Relaxed structures from a DFT study of these cases:
- the reaction O-H* + MoOCl4 → O-MoCl4(OH)* on amorphous SiO2 with 4.1 OH per nm²
- the reaction O-H* + MoOCl4 → O-MoOCl3* + HCl on amorphous SiO2 with 4.1 OH per nm²
- MoOCl4 adsorbed on amorphous SiO2 with 4.1 OH per nm²

They can include metastable forms and reference structures, such as a clean host or a free molecule. Learned potentials proposed many of the starting structures, and made any amorphous part.

A slab (Cl4H12MoO61Si29), relaxed in r2SCAN+rVV10 with the first 34 atoms held:
107
Lattice="12.0481 0 0 -0.1842 12.0409 0 0 0 30" pbc="T T F"
H 6.495 8.504 6
H 1.397 2.37 6.221
H 5.891 4.253 6.189
H 11.44 11.547 6.236
O 0.269 11.59 6.618
O 0.771 2.226 6.933
O 8.161 3.645 7.092
H 10.634 4.226 7.212
Si 6.606 3.958 7.436
Si 6.571 8.685 7.449
Si 0.771 0.764 7.654
O 7.192 10.182 7.744
H 2.94 4.14 7.884
Si 9.444 3.98 8.027
O 5.941 2.668 8.148
O 7.549 7.546 8.092
O 5.076 8.57 8.086
O 2.237 0.405 8.21
O 6.488 5.182 8.481
O 9.145 0.083 8.704
O 11.695 0.874 8.784
O 9.067 5.368 8.81
O 3.884 10.753 8.875
O 9.703 2.679 8.951
Si 7.654 6.183 8.968
Si 7.948 10.878 9
Si 3.326 0.06 9.346
Si 10.2 1.178 9.301
Si 4.285 9.267 9.312
O 8.806 9.659 9.647
O 2.968 8.441 9.835
O 6.863 11.426 10.101
O 5.329 9.28 10.562
O 2.308 11.819 10.685
Si 3.009 4.295 9.331
O 3.002 5.891 9.462
O 4.472 1.165 9.662
Si 5.363 2.518 9.667
O 4.381 3.749 9.987
O 1.804 3.59 10.158
O 7.312 6.427 10.53
Si 2.85 7.021 10.575
O 6.533 2.639 10.801
O 10.343 1.09 10.903
Si 9.202 9.473 11.213
O 1.41 6.79 11.29
O 10.692 9.987 11.494
O 11.73 3.267 11.556
O 4.137 7.027 11.575
Si 1.298 3.306 11.674
O 8.997 7.961 11.715
Si 7.106 11.485 11.705
O 9.049 3.171 11.8
Si 10.459 2.347 11.929
Si 4.96 8.401 11.911
O 7.94 0.866 12.04
Si 7.606 2.441 12.002
Si 7.65 7.086 11.958
Si 2.017 0.28 12.144
O 8.192 10.369 12.102
O 1.954 1.913 12.22
O 0.344 11.774 12.369
O 6.406 7.998 12.497
O 1.693 4.569 12.647
O 5.872 11.296 12.734
Si 1.182 6.117 12.754
O 3.961 9.253 12.847
Si 11.437 10.564 12.807
O 7.934 6.026 13.138
O 2.776 11.624 13.268
O 10.748 1.801 13.412
O 11.717 6.141 13.359
O 0.239 9.301 13.351
O 7.104 2.771 13.513
O 1.968 7.165 13.731
O 10.382 11.211 13.875
Si 3.37 10.275 13.958
Si 1.178 8.454 14.37
Si 5.957 11.251 14.385
Si 10.312 0.673 14.487
H 8.029 10.403 14.561
Si 8.262 6.387 14.696
O 9.703 7.147 14.736
O 8.744 0.963 14.763
Si 7.373 1.825 14.822
Si 11.21 6.608 14.85
O 6.217 0.717 14.941
O 2.283 9.5 14.884
O 7.134 10.245 14.883
O 4.576 10.659 14.943
H 7.021 8.209 15.2
O 7.124 7.267 15.401
O 0.152 7.769 15.431
O 8.433 4.977 15.503
O 11.177 0.762 15.839
H 7.603 3.711 15.943
O 11.157 5.335 15.866
H 9.289 4.869 15.953
O 7.297 2.78 16.14
H 11.899 5.118 16.433
H 10.856 1.34 16.543
Cl 8.061 0.246 17.804
Cl 9.79 2.941 17.918
Cl 5.327 1.903 18.35
Mo 7.545 2.374 18.51
Cl 7.129 4.629 18.514
O 7.789 2.163 20.13

A slab (Cl4H12MoO61Si29), relaxed in r2SCAN+rVV10 with the first 34 atoms held:
107
Lattice="12.0481 0 0 -0.1842 12.0409 0 0 0 30" pbc="T T F"
H 6.495 8.504 6
H 1.397 2.37 6.221
H 5.891 4.253 6.189
H 11.44 11.547 6.236
O 0.269 11.59 6.618
O 0.771 2.226 6.933
O 8.161 3.645 7.092
H 10.634 4.226 7.212
Si 6.606 3.958 7.436
Si 6.571 8.685 7.449
Si 0.771 0.764 7.654
O 7.192 10.182 7.744
H 2.94 4.14 7.884
Si 9.444 3.98 8.027
O 5.941 2.668 8.148
O 7.549 7.546 8.092
O 5.076 8.57 8.086
O 2.237 0.405 8.21
O 6.488 5.182 8.481
O 9.145 0.083 8.704
O 11.695 0.874 8.784
O 9.067 5.368 8.81
O 3.884 10.753 8.875
O 9.703 2.679 8.951
Si 7.654 6.183 8.968
Si 7.948 10.878 9
Si 3.326 0.06 9.346
Si 10.2 1.178 9.301
Si 4.285 9.267 9.312
O 8.806 9.659 9.647
O 2.968 8.441 9.835
O 6.863 11.426 10.101
O 5.329 9.28 10.562
O 2.308 11.819 10.685
Si 3.007 4.289 9.332
O 2.978 5.884 9.478
O 4.469 1.167 9.66
Si 5.364 2.517 9.67
O 4.383 3.752 9.987
O 1.803 3.567 10.145
O 7.315 6.417 10.535
Si 2.843 7.025 10.58
O 6.526 2.623 10.812
O 10.349 1.089 10.901
Si 9.2 9.468 11.213
O 1.403 6.827 11.306
O 10.69 9.981 11.496
O 11.726 3.271 11.551
O 4.135 7.027 11.574
Si 1.293 3.304 11.663
O 8.998 7.954 11.711
Si 7.109 11.484 11.705
O 9.043 3.176 11.77
Si 10.451 2.354 11.916
Si 4.959 8.401 11.91
O 7.961 0.857 12.042
Si 7.611 2.431 12.007
Si 7.651 7.081 11.962
Si 2.014 0.28 12.144
O 8.185 10.359 12.101
O 1.945 1.913 12.223
O 0.342 11.77 12.375
O 6.404 7.995 12.492
O 1.689 4.582 12.615
O 5.869 11.308 12.728
Si 1.17 6.124 12.753
O 3.961 9.251 12.849
Si 11.436 10.557 12.807
O 7.929 6.042 13.164
O 0.244 9.293 13.347
O 2.778 11.629 13.267
O 10.72 1.813 13.404
O 11.71 6.148 13.36
O 7.143 2.76 13.521
O 1.968 7.141 13.76
O 10.37 11.203 13.87
Si 3.375 10.28 13.955
Cl 4.824 5.001 14.343
Si 1.179 8.453 14.377
Si 5.962 11.271 14.38
Si 10.317 0.67 14.475
H 8.038 10.437 14.572
Si 8.244 6.461 14.716
O 9.704 7.189 14.724
O 8.769 0.956 14.835
O 6.242 0.725 14.943
Si 7.395 1.853 14.873
Si 11.198 6.621 14.851
O 2.284 9.506 14.88
O 7.139 10.256 14.87
O 4.582 10.667 14.937
H 7.048 8.347 15.13
O 7.124 7.407 15.362
O 0.148 7.778 15.435
Cl 2.43 3.282 15.523
O 8.367 5.113 15.623
O 11.279 0.732 15.771
O 11.145 5.349 15.87
H 9.258 4.979 15.985
H 7.546 3.706 16.055
O 7.294 2.77 16.176
H 11.243 1.499 16.344
Mo 3.699 5.028 16.31
H 11.915 5.203 16.439
Cl 4.129 7.241 16.515
O 4.739 4.322 17.374
Cl 1.813 5.468 17.642

A slab (Cl4H12MoO61Si29), relaxed in r2SCAN+rVV10 with the first 34 atoms held:
107
Lattice="12.0481 0 0 -0.1842 12.0409 0 0 0 30" pbc="T T F"
H 6.495 8.504 6
H 1.397 2.37 6.221
H 5.891 4.253 6.189
H 11.44 11.547 6.236
O 0.269 11.59 6.618
O 0.771 2.226 6.933
O 8.161 3.645 7.092
H 10.634 4.226 7.212
Si 6.606 3.958 7.436
Si 6.571 8.685 7.449
Si 0.771 0.764 7.654
O 7.192 10.182 7.744
H 2.94 4.14 7.884
Si 9.444 3.98 8.027
O 5.941 2.668 8.148
O 7.549 7.546 8.092
O 5.076 8.57 8.086
O 2.237 0.405 8.21
O 6.488 5.182 8.481
O 9.145 0.083 8.704
O 11.695 0.874 8.784
O 9.067 5.368 8.81
O 3.884 10.753 8.875
O 9.703 2.679 8.951
Si 7.654 6.183 8.968
Si 7.948 10.878 9
Si 3.326 0.06 9.346
Si 10.2 1.178 9.301
Si 4.285 9.267 9.312
O 8.806 9.659 9.647
O 2.968 8.441 9.835
O 6.863 11.426 10.101
O 5.329 9.28 10.562
O 2.308 11.819 10.685
Si 3.011 4.296 9.33
O 3.01 5.892 9.466
O 4.472 1.163 9.661
Si 5.365 2.515 9.67
O 4.378 3.743 9.99
O 1.794 3.6 10.149
O 7.318 6.421 10.535
Si 2.846 7.022 10.576
O 6.527 2.624 10.813
O 10.356 1.097 10.902
Si 9.201 9.472 11.213
O 1.401 6.793 11.284
O 10.69 9.995 11.489
O 11.733 3.274 11.577
O 4.129 7.032 11.583
Si 1.301 3.318 11.668
O 9 7.959 11.714
Si 7.113 11.491 11.704
O 9.046 3.18 11.777
Si 10.452 2.357 11.926
Si 4.959 8.404 11.911
O 7.969 0.862 12.037
Si 7.613 2.435 12.009
Si 7.653 7.084 11.963
Si 2.016 0.288 12.139
O 8.184 10.361 12.101
O 1.969 1.922 12.198
O 0.34 11.792 12.38
O 6.405 7.999 12.491
O 1.71 4.584 12.635
O 5.872 11.326 12.729
Si 1.186 6.13 12.755
O 3.966 9.269 12.843
Si 11.431 10.575 12.802
O 7.933 6.045 13.164
O 0.239 9.318 13.349
O 2.778 11.644 13.27
O 10.704 1.81 13.415
O 11.732 6.131 13.384
O 7.135 2.757 13.523
O 1.974 7.194 13.711
O 10.358 11.208 13.861
Si 3.378 10.29 13.952
Si 1.182 8.473 14.365
Si 5.966 11.277 14.38
Si 10.302 0.667 14.484
H 8.033 10.414 14.519
Cl 4.135 3.291 14.697
Si 8.252 6.457 14.717
O 9.712 7.189 14.722
O 8.756 0.955 14.841
O 1.142 2.708 14.823
Si 7.39 1.857 14.881
Si 11.209 6.628 14.862
O 2.288 9.521 14.882
O 7.145 10.262 14.862
O 4.585 10.675 14.936
O 6.235 0.728 14.958
H 7.04 8.327 15.141
O 7.126 7.389 15.37
O 0.163 7.787 15.43
O 8.384 5.1 15.608
O 11.25 0.702 15.791
O 11.125 5.378 15.909
Mo 2.299 2.947 15.975
H 9.273 4.975 15.981
H 7.552 3.71 16.059
O 7.295 2.774 16.183
H 11.189 1.429 16.415
Cl 2.371 5.218 16.411
H 11.903 5.165 16.436
Cl 3.076 0.927 16.594
Cl 0.918 2.888 17.857

A slab (Cl4H12MoO61Si29), relaxed in r2SCAN+rVV10 with the first 34 atoms held:
107
Lattice="12.0481 0 0 -0.1842 12.0409 0 0 0 30" pbc="T T F"
H 6.495 8.504 6
H 1.397 2.37 6.221
H 5.891 4.253 6.189
H 11.44 11.547 6.236
O 0.269 11.59 6.618
O 0.771 2.226 6.933
O 8.161 3.645 7.092
H 10.634 4.226 7.212
Si 6.606 3.958 7.436
Si 6.571 8.685 7.449
Si 0.771 0.764 7.654
O 7.192 10.182 7.744
H 2.94 4.14 7.884
Si 9.444 3.98 8.027
O 5.941 2.668 8.148
O 7.549 7.546 8.092
O 5.076 8.57 8.086
O 2.237 0.405 8.21
O 6.488 5.182 8.481
O 9.145 0.083 8.704
O 11.695 0.874 8.784
O 9.067 5.368 8.81
O 3.884 10.753 8.875
O 9.703 2.679 8.951
Si 7.654 6.183 8.968
Si 7.948 10.878 9
Si 3.326 0.06 9.346
Si 10.2 1.178 9.301
Si 4.285 9.267 9.312
O 8.806 9.659 9.647
O 2.968 8.441 9.835
O 6.863 11.426 10.101
O 5.329 9.28 10.562
O 2.308 11.819 10.685
Si 3.016 4.294 9.334
O 3.005 5.889 9.473
O 4.473 1.163 9.662
Si 5.372 2.513 9.673
O 4.389 3.746 9.99
O 1.809 3.591 10.162
O 7.317 6.419 10.533
Si 2.85 7.023 10.581
O 6.539 2.614 10.815
O 10.36 1.093 10.904
Si 9.203 9.458 11.205
O 1.41 6.802 11.298
O 10.701 9.971 11.445
O 11.737 3.271 11.575
O 4.137 7.033 11.582
Si 1.306 3.315 11.681
O 9.004 7.949 11.71
Si 7.115 11.485 11.703
O 9.058 3.165 11.806
Si 10.468 2.348 11.931
Si 4.964 8.405 11.914
O 7.985 0.85 12.037
Si 7.618 2.423 12.02
Si 7.653 7.078 11.964
Si 2.017 0.288 12.141
O 8.191 10.353 12.099
O 1.961 1.919 12.221
O 0.333 11.794 12.358
O 6.414 8.006 12.487
O 1.691 4.583 12.648
Si 11.451 10.549 12.749
O 5.876 11.324 12.728
Si 1.175 6.129 12.762
O 3.973 9.263 12.852
O 7.925 6.04 13.163
O 0.288 9.315 13.289
O 2.769 11.627 13.263
O 10.761 1.786 13.419
O 11.708 6.164 13.36
O 7.141 2.734 13.532
O 1.968 7.163 13.746
O 10.345 11.154 13.804
Si 3.378 10.286 13.958
H 7.967 10.269 14.32
Si 10.302 0.617 14.42
Si 1.184 8.468 14.352
Si 5.969 11.266 14.381
Si 8.224 6.461 14.722
O 9.664 7.246 14.712
O 8.791 0.942 14.832
Si 11.162 6.674 14.829
O 7.147 10.231 14.828
Si 7.412 1.844 14.893
O 2.287 9.511 14.882
O 4.58 10.687 14.94
O 6.273 0.705 14.975
H 6.991 8.312 15.157
O 7.073 7.369 15.364
O 0.108 7.846 15.392
Cl 1.076 3.132 15.575
O 8.385 5.112 15.613
O 11.292 0.597 15.748
H 11.767 4.765 15.901
H 9.298 4.984 15.93
O 11.07 5.441 15.876
H 7.59 3.698 16.075
H 11.161 11.75 16.127
O 7.343 2.758 16.192
Cl 2.2 0.384 16.631
Mo 0.585 1.797 17.448
Cl 10.634 2.9 17.64
O 1.452 2.593 18.604
Cl 11.792 0.05 18.682

A slab (Cl4H12MoO61Si29), relaxed in r2SCAN+rVV10 with the first 34 atoms held:
107
Lattice="12.0481 0 0 -0.1842 12.0409 0 0 0 30" pbc="T T F"
H 6.495 8.504 6
H 1.397 2.37 6.221
H 5.891 4.253 6.189
H 11.44 11.547 6.236
O 0.269 11.59 6.618
O 0.771 2.226 6.933
O 8.161 3.645 7.092
H 10.634 4.226 7.212
Si 6.606 3.958 7.436
Si 6.571 8.685 7.449
Si 0.771 0.764 7.654
O 7.192 10.182 7.744
H 2.94 4.14 7.884
Si 9.444 3.98 8.027
O 5.941 2.668 8.148
O 7.549 7.546 8.092
O 5.076 8.57 8.086
O 2.237 0.405 8.21
O 6.488 5.182 8.481
O 9.145 0.083 8.704
O 11.695 0.874 8.784
O 9.067 5.368 8.81
O 3.884 10.753 8.875
O 9.703 2.679 8.951
Si 7.654 6.183 8.968
Si 7.948 10.878 9
Si 3.326 0.06 9.346
Si 10.2 1.178 9.301
Si 4.285 9.267 9.312
O 8.806 9.659 9.647
O 2.968 8.441 9.835
O 6.863 11.426 10.101
O 5.329 9.28 10.562
O 2.308 11.819 10.685
Si 3.022 4.3 9.329
O 3.033 5.897 9.448
O 4.471 1.162 9.658
Si 5.365 2.51 9.665
O 4.387 3.743 9.99
O 1.807 3.616 10.157
O 7.324 6.417 10.537
Si 2.856 7.017 10.566
O 6.54 2.6 10.789
O 10.351 1.102 10.903
Si 9.196 9.473 11.216
O 1.411 6.77 11.265
O 11.725 3.295 11.538
O 10.671 10.012 11.521
O 4.137 7.028 11.574
Si 1.294 3.323 11.667
O 9.005 7.958 11.714
Si 7.105 11.489 11.704
O 9.036 3.18 11.774
Si 10.454 2.376 11.911
Si 4.963 8.4 11.912
Si 7.607 2.427 11.998
Si 7.661 7.079 11.967
Si 2.004 0.282 12.139
O 7.968 0.853 12.065
O 8.166 10.349 12.103
O 1.933 1.915 12.193
O 0.33 11.788 12.392
O 6.408 7.986 12.495
O 1.692 4.575 12.656
Si 1.184 6.13 12.744
O 5.858 11.314 12.717
Si 11.391 10.608 12.841
O 3.973 9.257 12.851
O 7.96 6.045 13.167
O 2.772 11.627 13.257
O 10.733 1.857 13.405
O 11.725 6.146 13.358
O 0.171 9.348 13.427
O 7.086 2.774 13.487
O 1.957 7.213 13.691
O 10.307 11.289 13.868
Si 3.377 10.284 13.953
Cl 4.811 5.2 14.324
Si 1.163 8.477 14.377
H 8.015 10.336 14.405
Si 5.97 11.253 14.367
Si 10.289 0.756 14.501
Si 8.27 6.421 14.729
O 9.733 7.14 14.779
O 7.154 10.235 14.83
O 6.282 0.695 14.942
O 8.782 1.168 14.922
Si 7.324 1.915 14.867
Cl 3.565 2.37 14.874
Si 11.236 6.591 14.863
O 2.284 9.515 14.878
O 4.584 10.677 14.935
H 7.048 8.285 15.159
O 7.154 7.353 15.4
O 0.181 7.748 15.448
O 8.393 5.042 15.595
O 11.264 0.781 15.79
O 11.206 5.304 15.866
H 9.282 4.894 15.955
O 6.994 2.872 16.117
H 7.405 3.759 16.053
Mo 3.867 4.227 16.165
O 2.344 4.901 16.201
H 0.004 4.975 16.188
H 11.072 1.394 16.501
Cl 5.143 5.629 17.424
Cl 3.843 2.806 17.96

A slab (Cl4H12MoO61Si29), relaxed in r2SCAN+rVV10 with the first 34 atoms held:
107
Lattice="12.0481 0 0 -0.1842 12.0409 0 0 0 30" pbc="T T F"
H 6.495 8.504 6
H 1.397 2.37 6.221
H 5.891 4.253 6.189
H 11.44 11.547 6.236
O 0.269 11.59 6.618
O 0.771 2.226 6.933
O 8.161 3.645 7.092
H 10.634 4.226 7.212
Si 6.606 3.958 7.436
Si 6.571 8.685 7.449
Si 0.771 0.764 7.654
O 7.192 10.182 7.744
H 2.94 4.14 7.884
Si 9.444 3.98 8.027
O 5.941 2.668 8.148
O 7.549 7.546 8.092
O 5.076 8.57 8.086
O 2.237 0.405 8.21
O 6.488 5.182 8.481
O 9.145 0.083 8.704
O 11.695 0.874 8.784
O 9.067 5.368 8.81
O 3.884 10.753 8.875
O 9.703 2.679 8.951
Si 7.654 6.183 8.968
Si 7.948 10.878 9
Si 3.326 0.06 9.346
Si 10.2 1.178 9.301
Si 4.285 9.267 9.312
O 8.806 9.659 9.647
O 2.968 8.441 9.835
O 6.863 11.426 10.101
O 5.329 9.28 10.562
O 2.308 11.819 10.685
Si 3.023 4.3 9.328
O 3.031 5.897 9.447
O 4.47 1.163 9.658
Si 5.365 2.512 9.667
O 4.389 3.746 9.991
O 1.811 3.611 10.154
O 7.324 6.417 10.537
Si 2.855 7.017 10.565
O 6.536 2.603 10.796
O 10.354 1.105 10.903
Si 9.194 9.473 11.217
O 1.41 6.77 11.264
O 11.726 3.301 11.529
O 10.668 10.014 11.527
O 4.137 7.027 11.572
Si 1.295 3.321 11.664
O 9.005 7.958 11.713
Si 7.104 11.491 11.704
O 9.036 3.184 11.768
Si 10.455 2.383 11.905
Si 4.964 8.398 11.911
Si 7.61 2.427 12
Si 7.662 7.077 11.966
Si 2.002 0.281 12.139
O 7.975 0.853 12.052
O 8.163 10.349 12.104
O 1.931 1.914 12.194
O 0.328 11.787 12.391
O 6.409 7.986 12.493
O 1.694 4.573 12.652
Si 1.185 6.126 12.742
O 5.858 11.323 12.719
Si 11.394 10.605 12.845
O 3.974 9.255 12.851
O 7.962 6.044 13.166
O 2.767 11.621 13.259
O 10.738 1.869 13.399
O 11.727 6.142 13.357
O 0.176 9.344 13.427
O 7.103 2.761 13.496
O 1.961 7.208 13.688
O 10.32 11.283 13.89
Si 3.375 10.279 13.953
Cl 4.814 5.111 14.226
Si 1.165 8.468 14.376
H 8.004 10.335 14.381
Si 5.966 11.257 14.368
Si 10.307 0.77 14.492
Si 8.269 6.426 14.728
O 9.731 7.151 14.773
O 7.152 10.235 14.825
O 8.779 1.108 14.896
Si 7.343 1.897 14.874
Cl 3.534 2.331 14.932
Si 11.229 6.586 14.86
O 2.285 9.508 14.881
O 4.581 10.677 14.935
O 6.276 0.695 14.953
H 7.045 8.294 15.141
O 7.149 7.363 15.389
O 0.179 7.741 15.445
O 8.386 5.055 15.603
O 11.308 0.985 15.745
H 9.286 4.883 15.929
O 11.163 5.298 15.856
O 2.273 4.947 16.036
O 7.049 2.85 16.131
H 7.443 3.745 16.057
Mo 3.795 4.277 16.094
H -0.07 4.845 16.091
H 11.268 0.386 16.491
Cl 5.023 5.769 17.295
Cl 3.735 2.982 17.982

A slab (Cl3H11MoO61Si29), relaxed in r2SCAN+rVV10 with the first 34 atoms held:
105
Lattice="12.0481 0 0 -0.1842 12.0409 0 0 0 30" pbc="T T F"
H 6.495 8.504 6
H 1.397 2.37 6.221
H 5.891 4.253 6.189
H 11.44 11.547 6.236
O 0.269 11.59 6.618
O 0.771 2.226 6.933
O 8.161 3.645 7.092
H 10.634 4.226 7.212
Si 6.606 3.958 7.436
Si 6.571 8.685 7.449
Si 0.771 0.764 7.654
O 7.192 10.182 7.744
H 2.94 4.14 7.884
Si 9.444 3.98 8.027
O 5.941 2.668 8.148
O 7.549 7.546 8.092
O 5.076 8.57 8.086
O 2.237 0.405 8.21
O 6.488 5.182 8.481
O 9.145 0.083 8.704
O 11.695 0.874 8.784
O 9.067 5.368 8.81
O 3.884 10.753 8.875
O 9.703 2.679 8.951
Si 7.654 6.183 8.968
Si 7.948 10.878 9
Si 3.326 0.06 9.346
Si 10.2 1.178 9.301
Si 4.285 9.267 9.312
O 8.806 9.659 9.647
O 2.968 8.441 9.835
O 6.863 11.426 10.101
O 5.329 9.28 10.562
O 2.308 11.819 10.685
Si 3.012 4.296 9.33
O 3.007 5.892 9.457
O 4.473 1.164 9.661
Si 5.362 2.517 9.668
O 4.385 3.751 9.987
O 1.81 3.584 10.154
O 7.313 6.425 10.53
Si 2.848 7.019 10.573
O 6.523 2.623 10.817
O 10.331 1.086 10.904
Si 9.205 9.469 11.212
O 1.408 6.783 11.28
O 11.731 3.261 11.541
O 10.691 9.988 11.496
O 4.14 7.024 11.569
Si 1.3 3.307 11.671
O 8.997 7.959 11.711
Si 7.105 11.478 11.703
O 9.041 3.172 11.773
Si 10.454 2.356 11.914
Si 4.958 8.398 11.91
Si 7.608 2.439 12.007
Si 7.651 7.083 11.96
Si 2.011 0.277 12.144
O 7.927 0.858 12.083
O 8.194 10.368 12.102
O 1.952 1.911 12.22
O 0.332 11.782 12.372
O 6.407 8.001 12.492
O 1.69 4.569 12.64
O 5.858 11.271 12.711
Si 1.171 6.119 12.751
O 3.96 9.248 12.849
Si 11.434 10.564 12.811
O 7.933 6.029 13.142
O 11.709 6.152 13.341
O 2.764 11.613 13.269
O 10.715 1.822 13.405
O 0.238 9.312 13.363
O 7.152 2.78 13.538
O 1.967 7.169 13.715
O 10.361 11.216 13.868
Si 3.356 10.26 13.96
Si 1.164 8.438 14.378
H 8.009 10.32 14.441
Si 5.953 11.219 14.357
Si 10.347 0.679 14.483
Si 8.261 6.405 14.706
O 9.701 7.158 14.736
Si 7.403 1.804 14.823
O 6.254 0.689 14.902
O 8.802 0.999 14.881
Si 11.2 6.568 14.859
O 2.277 9.486 14.89
O 7.141 10.227 14.853
O 4.57 10.659 14.937
H 7.023 8.243 15.185
O 7.112 7.3 15.383
O 0.142 7.746 15.424
O 8.499 5.043 15.55
H 7.804 4.382 15.672
O 11.316 0.736 15.768
O 11.261 5.292 15.845
H 10.387 4.908 16.004
O 7.243 2.745 16.146
H 11.328 1.521 16.319
Cl 5.73 4.637 17.671
O 5.55 1.478 17.981
Mo 6.744 2.618 17.983
Cl 8.703 1.433 18.227
Cl 6.929 3.142 20.198

A slab (Cl3H11MoO61Si29), relaxed in r2SCAN+rVV10 with the first 34 atoms held:
105
Lattice="12.0481 0 0 -0.1842 12.0409 0 0 0 30" pbc="T T F"
H 6.495 8.504 6
H 1.397 2.37 6.221
H 5.891 4.253 6.189
H 11.44 11.547 6.236
O 0.269 11.59 6.618
O 0.771 2.226 6.933
O 8.161 3.645 7.092
H 10.634 4.226 7.212
Si 6.606 3.958 7.436
Si 6.571 8.685 7.449
Si 0.771 0.764 7.654
O 7.192 10.182 7.744
H 2.94 4.14 7.884
Si 9.444 3.98 8.027
O 5.941 2.668 8.148
O 7.549 7.546 8.092
O 5.076 8.57 8.086
O 2.237 0.405 8.21
O 6.488 5.182 8.481
O 9.145 0.083 8.704
O 11.695 0.874 8.784
O 9.067 5.368 8.81
O 3.884 10.753 8.875
O 9.703 2.679 8.951
Si 7.654 6.183 8.968
Si 7.948 10.878 9
Si 3.326 0.06 9.346
Si 10.2 1.178 9.301
Si 4.285 9.267 9.312
O 8.806 9.659 9.647
O 2.968 8.441 9.835
O 6.863 11.426 10.101
O 5.329 9.28 10.562
O 2.308 11.819 10.685
Si 3 4.29 9.331
O 2.989 5.886 9.455
O 4.476 1.164 9.664
Si 5.362 2.521 9.677
O 4.378 3.751 9.986
O 1.798 3.572 10.154
O 7.316 6.444 10.524
Si 2.848 7.017 10.571
O 10.303 1.07 10.905
O 6.503 2.642 10.859
Si 9.228 9.488 11.204
O 1.411 6.79 11.285
O 10.719 9.998 11.46
O 11.728 3.215 11.565
O 4.152 7.011 11.553
Si 1.298 3.291 11.677
O 9.012 7.982 11.716
Si 7.096 11.458 11.704
O 9.032 3.154 11.792
Si 10.442 2.322 11.935
Si 7.659 7.117 11.942
Si 4.952 8.394 11.905
Si 7.596 2.435 12.045
O 7.864 0.852 12.122
O 8.229 10.393 12.095
Si 2.024 0.274 12.15
O 1.976 1.908 12.226
O 0.338 11.795 12.372
O 6.408 8.012 12.487
O 1.676 4.563 12.632
Si 1.157 6.11 12.745
O 5.853 11.181 12.697
O 3.924 9.217 12.834
Si 11.46 10.553 12.787
O 7.963 6.05 13.105
O 11.682 6.159 13.308
O 0.273 9.295 13.304
O 2.77 11.595 13.272
O 10.669 1.776 13.424
O 7.225 2.778 13.623
O 1.948 7.137 13.736
O 10.389 11.166 13.862
Si 3.339 10.229 13.958
Si 5.942 11.163 14.343
Si 1.143 8.422 14.368
Si 10.347 0.616 14.503
H 7.701 4.248 14.647
H 8.039 10.4 14.561
Si 8.199 6.365 14.693
O 6.217 0.651 14.83
O 8.783 0.857 14.89
Si 7.413 1.708 14.879
Si 11.255 6.47 14.876
O 9.701 6.894 14.923
O 2.255 9.467 14.892
O 7.146 10.203 14.869
O 4.569 10.591 14.929
H 7.129 8.308 15.221
O 8.015 4.862 15.339
O 7.12 7.346 15.343
O 0.079 7.764 15.389
O 11.618 5.175 15.743
O 11.303 0.687 15.788
O 7.248 2.538 16.256
H 10.993 4.711 16.319
H 11.131 1.386 16.429
Cl 5.497 4.841 17.112
Cl 9.858 3.198 17.364
Mo 7.546 3.926 17.479
Cl 8.427 5.924 18.155
O 7.247 3.198 18.934

A slab (H12O60Si29), relaxed in r2SCAN+rVV10 with the first 34 atoms held:
101
Lattice="12.0481 0 0 -0.1842 12.0409 0 0 0 30" pbc="T T F"
H 6.495 8.504 6
H 1.397 2.37 6.221
H 5.891 4.253 6.189
H 11.44 11.547 6.236
O 0.269 11.59 6.618
O 0.771 2.226 6.933
O 8.161 3.645 7.092
H 10.634 4.226 7.212
Si 6.606 3.958 7.436
Si 6.571 8.685 7.449
Si 0.771 0.764 7.654
O 7.192 10.182 7.744
H 2.94 4.14 7.884
Si 9.444 3.98 8.027
O 5.941 2.668 8.148
O 7.549 7.546 8.092
O 5.076 8.57 8.086
O 2.237 0.405 8.21
O 6.488 5.182 8.481
O 9.145 0.083 8.704
O 11.695 0.874 8.784
O 9.067 5.368 8.81
O 3.884 10.753 8.875
O 9.703 2.679 8.951
Si 7.654 6.183 8.968
Si 7.948 10.878 9
Si 3.326 0.06 9.346
Si 10.2 1.178 9.301
Si 4.285 9.267 9.312
O 8.806 9.659 9.647
O 2.968 8.441 9.835
O 6.863 11.426 10.101
O 5.329 9.28 10.562
O 2.308 11.819 10.685
Si 3.01 4.295 9.33
O 2.999 5.891 9.468
O 4.471 1.167 9.662
Si 5.363 2.519 9.669
O 4.382 3.752 9.985
O 1.807 3.58 10.151
O 7.337 6.407 10.545
Si 2.842 7.023 10.579
O 6.526 2.643 10.808
O 10.36 1.094 10.9
Si 9.194 9.477 11.217
O 1.403 6.791 11.293
O 10.688 9.983 11.487
O 11.74 3.273 11.56
O 4.126 7.035 11.584
O 9.058 3.197 11.743
Si 1.307 3.306 11.67
O 9.001 7.965 11.726
Si 7.112 11.503 11.706
Si 10.457 2.364 11.907
Si 4.958 8.405 11.911
O 7.978 0.878 12
Si 7.628 2.449 11.985
Si 7.657 7.087 11.971
Si 2.008 0.281 12.138
O 8.179 10.371 12.101
O 1.957 1.912 12.221
O 0.329 11.786 12.345
O 6.406 8.001 12.478
O 1.709 4.567 12.638
O 5.87 11.378 12.741
Si 1.177 6.107 12.754
Si 11.458 10.549 12.787
O 3.986 9.268 12.864
O 7.929 6.089 13.214
O 11.707 6.117 13.345
O 0.285 9.299 13.312
O 2.745 11.614 13.27
O 10.695 1.82 13.401
O 7.194 2.771 13.512
O 1.964 7.145 13.738
O 10.42 11.177 13.881
Si 3.363 10.279 13.964
Si 10.328 0.645 14.446
Si 1.174 8.439 14.367
Si 5.926 11.365 14.394
O 8.744 0.811 14.739
Si 7.469 1.846 14.843
Si 8.158 6.588 14.757
H 8.015 10.763 14.829
Si 11.236 6.525 14.863
O 9.712 7.025 14.873
O 2.292 9.479 14.891
O 7.129 10.392 14.912
O 4.557 10.733 14.939
O 6.222 0.821 14.969
H 7.18 8.675 15.053
O 7.171 7.727 15.284
O 0.116 7.771 15.402
O 11.237 0.771 15.775
O 11.44 5.194 15.77
O 7.849 5.35 15.791
H 7.765 3.721 15.971
O 7.637 2.763 16.136
H 11.293 1.627 16.203
H 7.207 5.624 16.454
H 11.169 5.239 16.689
